Relaxed structures from a DFT study of interstitial H in amorphous Ga2O3

They can include metastable forms and reference structures, such as a clean host or a free molecule. Learned potentials proposed many of the starting structures, and made any amorphous part.

A periodic cell (Ga72HO108, charge +1), relaxed in r2SCAN:
181
Lattice="12.7443 0 0 0 12.7443 0 0 0 12.7443" pbc="T T T"
O 3.397 11.18 0.194
Ga 7.827 12.106 0.336
O 4.294 3.739 0.549
O 0.857 12.331 0.506
O 9.808 7.752 0.635
O 8.9 10.556 0.628
Ga 1.663 10.659 0.627
O 10.831 4.051 0.705
Ga 8.049 7.143 0.717
O 6.179 11.31 0.734
Ga 11.729 12.305 0.742
O 5.171 6.322 0.832
O 0.502 2.286 0.873
O 1.613 5.178 0.878
O 7.814 5.369 0.872
Ga 6.007 4.565 1.019
Ga 8.763 3.758 1.08
Ga 5.95 9.519 1.135
Ga 1.948 1.088 1.173
O 12.681 7.444 1.241
O 6.979 3.01 1.404
O 10.975 0.975 1.646
O 11.498 10.683 1.617
Ga 4.495 11.828 1.606
O 8.17 0.531 1.689
Ga 11.613 2.728 1.725
Ga 2.897 4.082 1.682
O 7.055 8.271 1.842
Ga 10.974 7.292 1.937
O 3.078 7.676 1.992
Ga 1.493 6.681 2.088
O 5.147 0.663 2.194
O 1.476 9.916 2.305
Ga 9.679 10.379 2.333
O 2.635 2.446 2.395
O 4.649 10.147 2.428
Ga 6.772 1.562 2.506
O 9.465 3.09 2.644
Ga 4.598 6.552 2.646
O 2.695 12.689 2.58
O 5.713 5.039 2.918
O 3.085 5.342 3.038
O 10.691 8.825 3.045
Ga 3.112 9.258 2.954
Ga 9.484 1.053 3.05
Ga 12.511 10.098 3.125
O 12.092 3.692 3.249
O 10.445 6.144 3.175
Ga 3.944 1.515 3.339
O 8.091 10.083 3.521
Ga 10.364 4.398 3.618
O 9.952 11.878 3.58
Ga 7.013 8.569 3.819
O 0.057 11.801 3.784
O 0.905 6.571 3.876
O 5.305 7.785 3.884
O 7.816 1.24 4.031
O 5.517 2.331 4.012
Ga 1.69 12.652 4.237
O 8.273 7.277 4.31
O 10.685 1.62 4.395
Ga 5.61 4.093 4.468
Ga 9.975 7.995 4.606
Ga 11.59 0.107 4.724
Ga 0.057 2.828 4.705
O 3.009 9.067 4.715
Ga 2.238 5.444 4.77
O 12.66 9.29 4.832
Ga 8.947 11.06 4.932
O 3.108 1.273 4.982
O 1.719 3.661 4.977
O 0.48 1.103 5.074
O 9.387 4.471 5.186
Ga 0.092 7.358 5.367
O 2.601 11.573 5.391
Ga 6.862 0.887 5.52
Ga 8.144 5.843 5.534
O 9.939 9.636 5.518
Ga 4.518 8.215 5.628
O 4.216 4.217 5.737
O 6.623 4.923 5.747
O 3.339 6.681 5.657
O 11.046 7.003 5.775
O 6.38 9.331 5.754
O 5.42 12.395 5.811
Ga 3.018 2.846 6.135
Ga 2.001 9.914 6.083
O 7.917 12.054 6.051
O 11.938 3.599 6.16
O 10.939 11.95 6.248
Ga 11.64 10.151 6.305
Ga 3.697 0.039 6.402
O 1.037 5.802 6.437
Ga 10.149 3.508 6.599
Ga 6.472 11.009 6.586
O 1.069 8.236 6.763
O 6.98 2.043 6.933
O 8.48 7.047 6.915
O 5.61 7.182 6.856
Ga 5.117 5.375 7.035
O 3.488 9.243 7.147
O 0.561 10.78 7.085
O 4.038 1.715 7.292
O 9.816 1.885 7.335
Ga 0.459 4.295 7.297
Ga 2.432 6.92 7.281
Ga 7.093 8.248 7.329
Ga 10.238 6.921 7.627
O 2.001 3.323 7.67
O 11.192 8.927 7.678
Ga 10.73 0.179 7.831
O 9.779 4.879 7.838
O 8.159 9.918 7.859
O 2.863 12.005 7.985
O 3.581 5.696 8.146
Ga 5.483 2.312 8.24
O 5.685 10.839 8.249
O 12.447 0.761 8.311
Ga 8.18 1.494 8.297
O 5.77 4.169 8.397
O 11.942 6.543 8.438
Ga 0.075 8.197 8.388
Ga 0.972 12.068 8.357
Ga 3.878 10.48 8.465
O 9.222 0.078 8.949
O 12.459 3.91 8.948
Ga 9.82 9.693 8.851
O 6.417 0.93 9.089
O 1.89 7.353 9.074
O 11.075 11.148 9.12
O 6.668 8.322 9.216
O 9.603 7.75 9.281
Ga 2.603 3.135 9.413
Ga 8.961 4.428 9.413
Ga 7.102 10.143 9.501
Ga 12.522 2.147 9.692
O 8.148 2.803 9.652
O 0.43 9.298 9.777
Ga 11.854 5.447 9.885
O 7.66 5.616 9.915
Ga 3.163 6.144 9.91
O 1.559 1.725 9.992
O 4.25 2.619 10.012
Ga 6.011 4.795 10.133
Ga 7.989 7.396 10.105
O 3.528 9.652 10.088
O 1.028 11.828 10.251
O 8.815 10.139 10.431
Ga 5.7 0.044 10.473
O 2.272 4.624 10.529
Ga 2.027 8.689 10.54
O 3.941 12.225 10.502
O 10.953 1.786 10.612
O 10.307 4.821 10.615
O 4.915 6.18 10.632
Ga 12.152 10.719 10.593
Ga 9.931 0.142 10.689
Ga 2.34 0.298 10.918
O 6.186 11.033 10.855
O 12.713 6.412 11.293
Ga 7.489 2.209 11.426
O 12.675 3.523 11.502
O 2.751 7.222 11.509
Ga 4.446 10.529 11.464
O 8.304 0.315 11.55
O 6.22 3.721 11.598
O 11.226 9.226 11.576
Ga 10.734 3.358 11.718
O 11.184 11.973 11.733
O 7.888 8.026 11.83
O 5.914 1.203 11.91
Ga 4.549 2.508 11.903
Ga 1.027 4.963 11.891
Ga 9.396 9.29 12.037
O 8.963 2.904 12.222
Ga 4.483 7.206 12.155
Ga 12.498 8.072 12.221
O 1.169 9.349 12.182
O 2.971 1.342 12.372
O 5.013 8.952 12.394
H 0.39 2.649 12.673

A periodic cell (Ga72HO108, charge +1), relaxed in HSE06:
181
Lattice="12.7443 0 0 0 12.7443 0 0 0 12.7443" pbc="T T T"
O 3.401 11.18 0.196
Ga 7.831 12.113 0.36
O 0.844 12.315 0.509
O 4.306 3.744 0.55
O 9.807 7.751 0.635
O 8.907 10.561 0.631
Ga 1.666 10.658 0.628
O 10.808 4.026 0.725
Ga 8.059 7.134 0.703
O 6.191 11.294 0.734
Ga 11.722 12.29 0.743
O 0.445 2.251 0.848
O 5.148 6.325 0.825
O 1.631 5.2 0.882
O 7.811 5.364 0.855
Ga 6.008 4.581 1.043
Ga 8.749 3.744 1.074
Ga 5.946 9.506 1.129
Ga 1.918 1.095 1.157
O 12.668 7.445 1.24
O 6.965 3.016 1.391
O 11.498 10.675 1.63
Ga 4.518 11.816 1.586
O 8.122 0.539 1.716
O 10.943 0.941 1.652
Ga 11.574 2.686 1.732
Ga 2.913 4.1 1.678
O 7.051 8.253 1.823
Ga 10.964 7.283 1.939
O 3.063 7.678 2.021
Ga 1.478 6.696 2.085
O 5.111 0.645 2.205
O 1.48 9.927 2.311
Ga 9.68 10.36 2.334
O 2.597 2.467 2.36
O 4.643 10.14 2.407
Ga 6.714 1.588 2.516
O 9.434 3.078 2.644
Ga 4.596 6.569 2.639
O 2.642 12.724 2.589
O 5.755 5.099 2.918
O 3.124 5.333 3.048
O 10.674 8.808 3.044
Ga 3.111 9.266 2.963
Ga 9.426 1.034 3.065
Ga 12.515 10.101 3.131
O 10.449 6.118 3.161
Ga 3.889 1.527 3.314
O 12.062 3.647 3.252
O 8.084 10.041 3.52
Ga 10.347 4.377 3.608
O 9.911 11.853 3.572
Ga 7.024 8.525 3.796
O 0.03 11.785 3.823
O 5.444 2.413 3.894
O 0.915 6.564 3.874
O 5.305 7.799 3.877
O 7.743 1.245 4.043
Ga 1.664 12.654 4.234
O 8.285 7.258 4.322
O 10.602 1.586 4.408
Ga 5.601 4.128 4.447
Ga 9.98 7.99 4.614
Ga 11.565 0.119 4.727
Ga 0.102 2.864 4.701
O 3.038 9.105 4.725
Ga 2.26 5.461 4.763
O 12.643 9.269 4.822
Ga 8.933 11.017 4.918
O 0.455 1.125 5.017
O 3.109 1.294 4.987
O 1.746 3.683 4.98
O 9.407 4.459 5.195
Ga 0.101 7.357 5.366
O 2.584 11.6 5.398
Ga 8.158 5.821 5.543
O 9.946 9.626 5.521
Ga 6.903 0.831 5.569
O 3.329 6.711 5.65
Ga 4.534 8.223 5.633
O 4.225 4.241 5.735
O 6.636 4.904 5.74
O 11.057 6.996 5.77
O 6.373 9.312 5.776
O 5.429 12.383 5.835
Ga 3.047 2.861 6.138
Ga 2.029 9.927 6.099
O 7.921 12.004 6.052
O 11.963 3.582 6.166
Ga 11.654 10.144 6.3
O 10.962 11.944 6.256
Ga 3.701 0.052 6.389
O 1.044 5.802 6.44
Ga 10.172 3.49 6.599
Ga 6.465 10.98 6.599
O 5.619 7.165 6.848
O 1.077 8.238 6.757
O 8.491 7.03 6.917
O 7 2.003 6.959
Ga 5.131 5.367 7.038
O 0.577 10.766 7.091
O 3.505 9.265 7.152
O 4.066 1.721 7.28
O 9.837 1.875 7.35
Ga 0.478 4.292 7.296
Ga 2.433 6.918 7.275
Ga 7.101 8.228 7.328
Ga 10.256 6.908 7.621
O 2.019 3.324 7.671
O 11.202 8.915 7.665
O 9.801 4.867 7.834
Ga 10.74 0.144 7.851
O 8.154 9.903 7.86
O 2.869 12.014 7.979
O 3.59 5.707 8.137
O 12.451 0.746 8.32
Ga 8.209 1.505 8.322
Ga 5.495 2.302 8.255
O 5.692 10.843 8.265
O 5.768 4.159 8.399
Ga 0.082 8.201 8.383
Ga 0.983 12.06 8.353
O 11.953 6.545 8.45
Ga 3.884 10.497 8.473
Ga 9.817 9.677 8.835
O 12.479 3.909 8.948
O 9.252 0.099 8.991
O 6.436 0.954 9.135
O 1.906 7.368 9.063
O 11.078 11.121 9.085
O 6.678 8.312 9.21
O 9.611 7.746 9.264
Ga 2.596 3.144 9.423
Ga 8.98 4.438 9.409
Ga 7.1 10.131 9.504
Ga 12.518 2.144 9.675
O 8.17 2.817 9.656
O 0.419 9.285 9.791
Ga 11.88 5.444 9.894
O 7.672 5.62 9.899
Ga 3.173 6.153 9.896
O 1.546 1.74 10.002
O 4.233 2.61 10.016
Ga 6.026 4.803 10.123
Ga 8.006 7.397 10.094
O 3.515 9.671 10.088
O 1.026 11.829 10.243
O 8.811 10.112 10.42
Ga 5.697 0.046 10.489
O 2.277 4.643 10.524
Ga 2.026 8.691 10.538
O 3.939 12.232 10.507
O 10.975 1.815 10.635
O 10.321 4.837 10.608
O 4.923 6.18 10.619
Ga 12.137 10.726 10.574
Ga 9.932 0.203 10.733
O 6.177 11.033 10.85
Ga 2.339 0.308 10.908
O 12.727 6.435 11.292
Ga 7.478 2.222 11.424
O 12.674 3.584 11.518
O 2.768 7.228 11.489
Ga 4.443 10.529 11.461
O 8.306 0.329 11.584
O 6.212 3.713 11.568
O 11.226 9.245 11.588
Ga 10.739 3.391 11.726
O 11.185 11.986 11.722
O 7.908 8.015 11.82
O 5.908 1.208 11.918
Ga 4.55 2.514 11.9
Ga 1.046 4.997 11.895
Ga 9.396 9.296 12.034
Ga 4.496 7.206 12.134
O 8.959 2.916 12.208
Ga 12.499 8.088 12.221
O 1.184 9.338 12.192
O 2.954 1.343 12.367
O 5.016 8.951 12.384
H 0.365 2.675 12.68

A periodic cell (Ga72HO108, charge +1), relaxed in r2SCAN:
181
Lattice="12.7443 0 0 0 12.7443 0 0 0 12.7443" pbc="T T T"
O 3.415 11.155 0.207
Ga 7.88 12.075 0.236
O 4.288 3.767 0.501
O 0.896 12.33 0.529
O 9.8 7.705 0.649
O 8.903 10.513 0.631
Ga 1.676 10.658 0.648
O 10.814 3.914 0.7
Ga 8.041 7.095 0.742
O 6.218 11.312 0.725
Ga 11.771 12.32 0.796
O 0.623 2.32 0.87
O 1.628 5.196 0.881
O 7.794 5.319 0.888
O 5.183 6.315 0.869
Ga 8.734 3.686 1.059
Ga 5.988 4.54 1.055
Ga 5.985 9.521 1.118
Ga 1.982 1.118 1.191
O 12.683 7.432 1.278
O 6.928 2.965 1.388
O 8.262 0.53 1.565
O 11.514 10.671 1.635
Ga 4.523 11.821 1.598
O 11.052 0.994 1.718
Ga 11.794 2.711 1.696
Ga 2.905 4.078 1.675
O 7.066 8.263 1.848
Ga 10.966 7.29 1.969
O 3.091 7.685 2.001
Ga 1.513 6.676 2.124
O 5.182 0.644 2.219
O 1.496 9.909 2.32
Ga 9.688 10.389 2.336
Ga 6.84 1.455 2.396
O 2.749 2.456 2.427
O 4.689 10.144 2.429
O 2.736 12.696 2.597
O 9.322 3.093 2.686
Ga 4.587 6.537 2.672
O 5.647 4.967 2.945
Ga 9.506 1.097 3.024
O 3.037 5.366 3.036
Ga 3.144 9.267 2.958
O 10.679 8.822 3.066
Ga 12.53 10.104 3.134
O 10.42 6.115 3.161
O 12.064 3.698 3.256
Ga 3.991 1.482 3.387
O 8.085 10.111 3.515
Ga 10.316 4.368 3.568
O 9.964 11.895 3.569
O 0.072 11.824 3.743
Ga 7.001 8.601 3.811
O 7.796 1.098 3.948
O 0.889 6.593 3.904
O 5.309 7.773 3.888
O 5.551 2.244 4.186
Ga 1.688 12.679 4.228
O 8.266 7.316 4.306
O 10.648 1.648 4.424
Ga 5.617 4.043 4.513
Ga 11.578 0.125 4.642
Ga 9.946 8.058 4.641
Ga 0.038 2.86 4.723
O 3.031 9.106 4.724
Ga 2.223 5.46 4.795
O 12.658 9.326 4.853
Ga 8.91 11.128 4.917
O 0.455 1.127 5.035
O 3.079 1.274 4.998
O 1.705 3.68 4.993
O 9.384 4.532 5.174
Ga 6.737 0.955 5.425
Ga 0.072 7.372 5.387
O 2.539 11.586 5.416
Ga 8.123 5.883 5.514
O 9.911 9.701 5.529
Ga 4.517 8.225 5.623
O 3.322 6.707 5.658
O 4.205 4.225 5.752
O 6.622 4.934 5.753
O 11.023 7.063 5.803
O 6.362 9.356 5.752
O 5.355 12.394 5.792
O 7.863 12.099 6.035
Ga 3.003 2.854 6.142
Ga 1.964 9.921 6.083
O 11.952 3.625 6.202
O 10.945 12.006 6.206
Ga 11.607 10.199 6.311
Ga 3.651 0.036 6.423
O 1.034 5.832 6.467
Ga 10.153 3.622 6.582
Ga 6.435 11.049 6.57
O 5.611 7.197 6.842
O 1.036 8.26 6.779
O 6.923 2.042 6.899
O 8.465 7.075 6.907
Ga 5.111 5.393 7.038
O 0.52 10.786 7.12
O 3.438 9.21 7.172
O 4.002 1.711 7.306
O 9.775 2.002 7.272
Ga 0.472 4.33 7.337
Ga 2.44 6.987 7.295
Ga 7.081 8.275 7.326
Ga 10.204 6.942 7.646
Ga 10.703 0.39 7.651
O 2.001 3.342 7.688
O 11.164 9.015 7.726
O 9.796 4.937 7.87
O 8.148 9.927 7.89
O 2.834 11.988 8.001
O 3.59 5.751 8.144
Ga 8.141 1.491 8.223
Ga 5.454 2.313 8.242
O 5.653 10.831 8.237
O 12.432 0.771 8.259
O 5.742 4.172 8.399
Ga 0.045 8.246 8.397
Ga 0.947 12.058 8.386
O 11.92 6.588 8.452
Ga 3.849 10.464 8.474
O 9.245 0.1 8.784
Ga 9.796 9.71 8.912
O 12.488 3.932 9.006
O 6.409 0.937 9.088
O 1.87 7.353 9.099
O 6.643 8.305 9.215
O 9.584 7.747 9.301
Ga 2.604 3.121 9.426
Ga 8.969 4.417 9.426
O 10.977 11.187 9.374
Ga 7.069 10.125 9.501
Ga 12.518 2.112 9.642
O 8.165 2.786 9.593
O 0.434 9.327 9.786
Ga 11.821 5.485 9.886
O 7.664 5.6 9.923
Ga 3.179 6.155 9.909
O 1.546 1.722 10.002
O 4.243 2.577 10.005
Ga 6.012 4.78 10.137
Ga 7.962 7.387 10.112
O 3.519 9.625 10.098
O 1.011 11.85 10.274
Ga 5.668 0.021 10.444
O 2.289 4.629 10.521
O 8.762 10.098 10.479
O 3.917 12.2 10.495
Ga 10.009 12.662 10.531
O 10.986 1.721 10.584
O 10.335 4.749 10.633
Ga 2.012 8.673 10.554
O 4.92 6.165 10.66
Ga 12.187 10.69 10.717
O 6.161 11.017 10.846
Ga 2.336 0.302 10.947
Ga 7.514 2.12 11.325
O 12.701 6.396 11.309
O 8.372 0.229 11.419
O 6.232 3.648 11.545
O 2.744 7.206 11.533
Ga 4.436 10.507 11.467
O -0.001 3.495 11.585
O 11.215 9.169 11.604
Ga 10.7 3.242 11.71
O 11.222 11.955 11.822
O 5.951 1.146 11.895
Ga 4.595 2.486 11.899
Ga 1.086 5.012 11.889
O 7.873 7.973 11.851
Ga 9.387 9.23 12.065
O 8.923 2.861 12.187
Ga 4.482 7.188 12.187
O 1.139 9.364 12.187
Ga 12.493 8.049 12.269
O 3.032 1.315 12.384
H 0.336 2.873 12.386
O 5.022 8.935 12.398

A periodic cell (Ga72HO108, charge +1), relaxed in HSE06:
181
Lattice="12.7443 0 0 0 12.7443 0 0 0 12.7443" pbc="T T T"
O 3.431 11.152 0.212
Ga 7.9 12.068 0.234
O 4.301 3.777 0.488
O 0.902 12.315 0.538
O 9.802 7.695 0.65
O 8.919 10.507 0.634
Ga 1.691 10.655 0.649
O 10.795 3.866 0.701
Ga 8.053 7.076 0.734
O 6.241 11.292 0.719
Ga 11.781 12.304 0.803
O 0.612 2.301 0.877
O 1.645 5.206 0.876
O 7.781 5.305 0.885
O 5.161 6.316 0.878
Ga 8.712 3.661 1.046
Ga 5.98 4.548 1.089
Ga 5.989 9.503 1.108
Ga 1.982 1.123 1.191
O 12.676 7.423 1.285
O 6.906 2.964 1.393
O 8.246 0.533 1.557
Ga 4.563 11.806 1.58
O 11.046 0.965 1.727
Ga 11.785 2.677 1.697
Ga 2.923 4.092 1.666
O 11.523 10.66 1.654
O 7.068 8.243 1.832
Ga 10.958 7.278 1.977
O 3.077 7.691 2.031
Ga 1.508 6.676 2.129
O 5.17 0.626 2.234
O 1.512 9.922 2.327
Ga 9.695 10.369 2.339
Ga 6.822 1.449 2.39
O 2.769 2.472 2.408
O 4.696 10.136 2.413
O 2.711 12.727 2.615
O 9.291 3.077 2.676
Ga 4.573 6.545 2.677
Ga 9.479 1.079 3.018
O 5.63 4.974 2.956
O 3.03 5.373 3.035
Ga 3.152 9.277 2.971
O 10.402 6.074 3.125
O 10.655 8.802 3.068
Ga 12.549 10.116 3.14
O 12.038 3.665 3.257
Ga 3.972 1.479 3.388
O 8.078 10.08 3.513
Ga 10.295 4.341 3.552
O 9.94 11.875 3.558
Ga 7.007 8.569 3.787
O 0.061 11.824 3.763
O 7.762 1.071 3.936
O 0.884 6.598 3.91
O 5.311 7.777 3.885
O 5.533 2.248 4.183
Ga 1.671 12.693 4.229
O 8.274 7.311 4.318
O 10.592 1.625 4.421
Ga 5.619 4.041 4.518
Ga 11.564 0.139 4.63
Ga 0.07 2.896 4.719
Ga 9.937 8.084 4.659
O 3.064 9.149 4.738
Ga 2.223 5.485 4.795
O 12.635 9.324 4.846
Ga 8.884 11.115 4.898
O 0.436 1.155 4.987
O 3.07 1.296 5.01
O 1.723 3.706 5.004
O 9.396 4.528 5.174
Ga 6.725 0.94 5.423
Ga 0.069 7.389 5.388
O 2.513 11.613 5.431
Ga 8.134 5.875 5.517
O 9.909 9.721 5.534
Ga 4.529 8.232 5.628
O 6.636 4.925 5.749
O 3.307 6.734 5.652
O 4.214 4.243 5.757
O 11.022 7.079 5.8
O 6.348 9.349 5.773
O 5.341 12.392 5.798
O 7.841 12.076 6.018
Ga 1.986 9.938 6.106
Ga 3.021 2.871 6.151
O 11.971 3.623 6.206
O 10.974 12.02 6.207
Ga 11.612 10.212 6.309
Ga 3.642 0.052 6.423
O 1.033 5.842 6.477
Ga 10.173 3.632 6.577
Ga 6.414 11.043 6.569
O 5.617 7.186 6.832
O 1.038 8.271 6.775
O 6.919 2.006 6.908
O 8.469 7.074 6.904
Ga 5.121 5.391 7.043
O 0.528 10.777 7.136
O 3.442 9.227 7.184
O 4.013 1.718 7.306
O 9.785 2.017 7.263
Ga 0.487 4.333 7.34
Ga 2.436 6.993 7.295
Ga 7.083 8.271 7.323
Ga 10.71 0.411 7.633
Ga 10.21 6.944 7.644
O 2.014 3.349 7.693
O 11.167 9.032 7.723
O 9.812 4.944 7.864
O 8.143 9.92 7.899
O 2.834 11.995 8.001
O 3.599 5.771 8.139
Ga 8.157 1.502 8.22
O 5.653 10.843 8.244
O 12.434 0.77 8.264
Ga 5.457 2.309 8.256
O 5.736 4.168 8.399
Ga 0.044 8.264 8.393
Ga 0.949 12.06 8.389
O 11.92 6.607 8.464
Ga 3.851 10.479 8.484
O 9.269 0.123 8.778
Ga 9.788 9.706 8.912
O 12.502 3.94 9.009
O 6.428 0.971 9.135
O 1.879 7.366 9.094
O 6.646 8.298 9.207
O 9.585 7.749 9.289
Ga 2.597 3.126 9.436
Ga 8.982 4.429 9.418
O 10.955 11.177 9.4
Ga 7.065 10.115 9.501
Ga 12.518 2.115 9.637
O 8.191 2.798 9.576
O 0.426 9.318 9.805
Ga 11.833 5.493 9.888
O 7.673 5.604 9.909
Ga 3.184 6.161 9.901
O 1.538 1.73 10.006
O 4.229 2.567 10.007
Ga 6.024 4.784 10.129
Ga 7.969 7.392 10.104
O 3.507 9.641 10.101
O 1.009 11.854 10.271
Ga 5.661 0.019 10.45
O 2.288 4.641 10.514
O 8.748 10.063 10.482
O 3.913 12.202 10.498
Ga 10.023 12.666 10.53
O 10.999 1.725 10.59
O 10.348 4.745 10.624
Ga 2.013 8.673 10.554
O 4.923 6.155 10.659
Ga 12.18 10.688 10.722
O 6.15 11.014 10.836
Ga 2.336 0.31 10.942
Ga 7.507 2.112 11.289
O 12.709 6.4 11.313
O 8.386 0.217 11.417
O 6.233 3.621 11.501
O 2.76 7.21 11.518
Ga 4.436 10.502 11.466
O 0.003 3.512 11.6
O 11.221 9.17 11.625
Ga 10.687 3.238 11.705
O 7.889 7.949 11.848
O 11.235 11.96 11.826
O 5.953 1.139 11.899
Ga 4.605 2.485 11.893
Ga 1.095 5.021 11.89
Ga 9.39 9.218 12.069
O 8.904 2.859 12.167
Ga 4.491 7.18 12.178
O 1.155 9.35 12.2
Ga 12.5 8.05 12.28
O 3.029 1.314 12.381
H 0.327 2.892 12.38
O 5.027 8.928 12.39

A periodic cell (Ga72HO108, charge +1), relaxed in r2SCAN:
181
Lattice="12.7443 0 0 0 12.7443 0 0 0 12.7443" pbc="T T T"
O 3.442 11.151 0.221
Ga 7.917 12.07 0.237
O 4.166 3.842 0.421
O 0.954 12.441 0.581
O 10.837 3.978 0.712
O 9.732 7.696 0.674
O 8.913 10.506 0.666
Ga 1.684 10.729 0.653
O 6.238 11.309 0.712
O 1.565 5.255 0.798
Ga 7.972 7.058 0.756
Ga 11.83 12.382 0.849
O 7.73 5.291 0.937
O 5.18 6.335 0.864
Ga 5.889 4.501 1.044
Ga 8.682 3.685 1.094
Ga 5.988 9.516 1.09
O 1.035 2.642 1.198
Ga 2.141 1.139 1.268
O 12.663 7.484 1.261
O 6.874 2.931 1.416
O 8.375 0.537 1.55
Ga 12.01 2.869 1.585
Ga 2.666 3.935 1.605
Ga 4.541 11.793 1.648
O 11.221 1.146 1.69
O 11.537 10.722 1.657
O 7.043 8.264 1.861
Ga 10.956 7.32 1.959
O 3.064 7.665 1.99
Ga 1.477 6.652 2.086
O 1.495 9.914 2.29
O 5.362 0.463 2.429
Ga 6.951 1.416 2.429
O 3.153 2.391 2.422
O 4.704 10.095 2.434
Ga 9.712 10.424 2.35
O 2.827 12.624 2.609
O 9.293 3.11 2.711
Ga 4.5 6.49 2.655
O 5.554 4.941 2.937
Ga 3.128 9.253 2.928
Ga 9.633 1.168 2.991
O 2.886 5.316 2.962
O 10.383 6.152 3.144
O 10.677 8.854 3.068
Ga 12.549 10.112 3.139
O 12.078 3.764 3.239
Ga 4.184 1.404 3.499
Ga 10.335 4.402 3.52
O 8.082 10.122 3.524
O 10.017 11.924 3.585
O 0.127 11.835 3.72
Ga 6.964 8.598 3.8
O 0.794 6.617 3.873
O 5.259 7.743 3.917
O 7.933 1.062 3.974
Ga 1.745 12.674 4.23
O 5.698 2.233 4.271
O 8.251 7.34 4.301
O 10.801 1.668 4.399
Ga 5.621 4.045 4.513
Ga 9.911 8.123 4.645
Ga 11.639 0.085 4.673
Ga 12.669 2.768 4.676
Ga 2.07 5.408 4.706
O 2.906 9.037 4.681
O 12.632 9.364 4.879
Ga 8.898 11.166 4.893
O 3.112 1.255 5.003
O 1.633 3.626 4.98
O 0.512 1.09 5.096
O 9.379 4.545 5.135
Ga 6.809 0.988 5.428
Ga 0.029 7.41 5.374
O 2.574 11.564 5.417
Ga 8.134 5.884 5.482
O 3.201 6.598 5.63
Ga 4.332 8.127 5.587
O 9.897 9.753 5.557
O 6.602 4.985 5.74
O 5.342 12.43 5.737
O 4.212 4.155 5.751
O 10.975 7.114 5.81
O 6.464 9.321 5.8
Ga 2.96 2.831 6.121
Ga 1.943 9.924 6.089
O 7.838 12.074 6.057
O 11.893 3.585 6.152
O 10.96 12.053 6.251
Ga 3.646 0.039 6.448
O 0.913 5.782 6.441
Ga 11.592 10.231 6.363
Ga 6.339 11.055 6.474
Ga 10.12 3.664 6.574
O 1.044 8.229 6.773
O 6.952 2.045 6.924
O 5.41 7.141 6.859
O 8.413 7.097 6.896
Ga 5.037 5.305 7.046
O 3.489 9.288 7.086
O 0.528 10.805 7.144
Ga 6.902 8.111 7.228
O 4 1.712 7.316
O 9.758 2.039 7.263
Ga 0.424 4.234 7.282
Ga 2.324 6.799 7.282
Ga 10.187 6.965 7.646
Ga 10.778 0.51 7.664
O 1.966 3.29 7.666
O 9.728 4.979 7.837
O 11.185 9.039 7.77
H 8.697 11.341 8.008
O 2.849 11.994 8.018
O 8.455 10.388 8.089
Ga 5.46 2.3 8.244
O 3.5 5.614 8.165
O 5.715 10.833 8.2
O 12.466 0.808 8.346
Ga 8.16 1.506 8.256
O 5.754 4.162 8.398
Ga 0.059 8.213 8.403
Ga 3.893 10.477 8.442
Ga 0.951 12.082 8.427
O 11.882 6.593 8.476
O 9.293 0.101 8.754
O 12.399 3.914 8.921
O 6.425 0.924 9.089
O 1.878 7.35 9.065
O 6.807 8.44 9.057
Ga 9.975 9.682 9.134
O 9.582 7.769 9.297
Ga 2.613 3.128 9.398
Ga 8.916 4.46 9.407
Ga 7.148 10.227 9.517
O 11.042 11.203 9.514
O 8.148 2.809 9.614
Ga 12.535 2.202 9.816
O 7.594 5.658 9.845
O 0.44 9.321 9.777
Ga 11.805 5.429 9.889
Ga 3.101 6.136 9.937
O 1.58 1.732 10.025
O 4.263 2.61 9.999
Ga 5.967 4.797 10.142
Ga 7.964 7.421 10.108
O 3.552 9.643 10.061
O 1.068 11.844 10.313
Ga 5.681 0.055 10.475
O 2.223 4.602 10.521
Ga 2.029 8.721 10.52
O 3.942 12.214 10.506
O 10.909 1.709 10.569
O 10.25 4.791 10.621
O 4.867 6.194 10.63
O 8.773 10.031 10.584
Ga 10.082 12.686 10.571
Ga 12.284 10.69 10.846
O 6.178 11.041 10.837
Ga 2.364 0.325 10.971
Ga 7.521 2.151 11.345
O 12.692 6.369 11.293
O 8.394 0.213 11.408
O 12.567 3.482 11.423
O 2.72 7.285 11.52
Ga 4.444 10.524 11.457
O 6.234 3.701 11.574
O 11.201 9.129 11.6
Ga 10.677 3.281 11.718
O 5.967 1.192 11.905
Ga 4.576 2.526 11.901
Ga 0.949 4.847 11.883
O 7.811 7.927 11.857
O 11.285 11.977 11.898
Ga 9.386 9.178 12.149
O 1.06 9.503 12.144
O 8.921 2.862 12.236
Ga 4.449 7.195 12.189
Ga 12.516 8.017 12.224
O 3.098 1.295 12.402
O 5.026 8.942 12.369
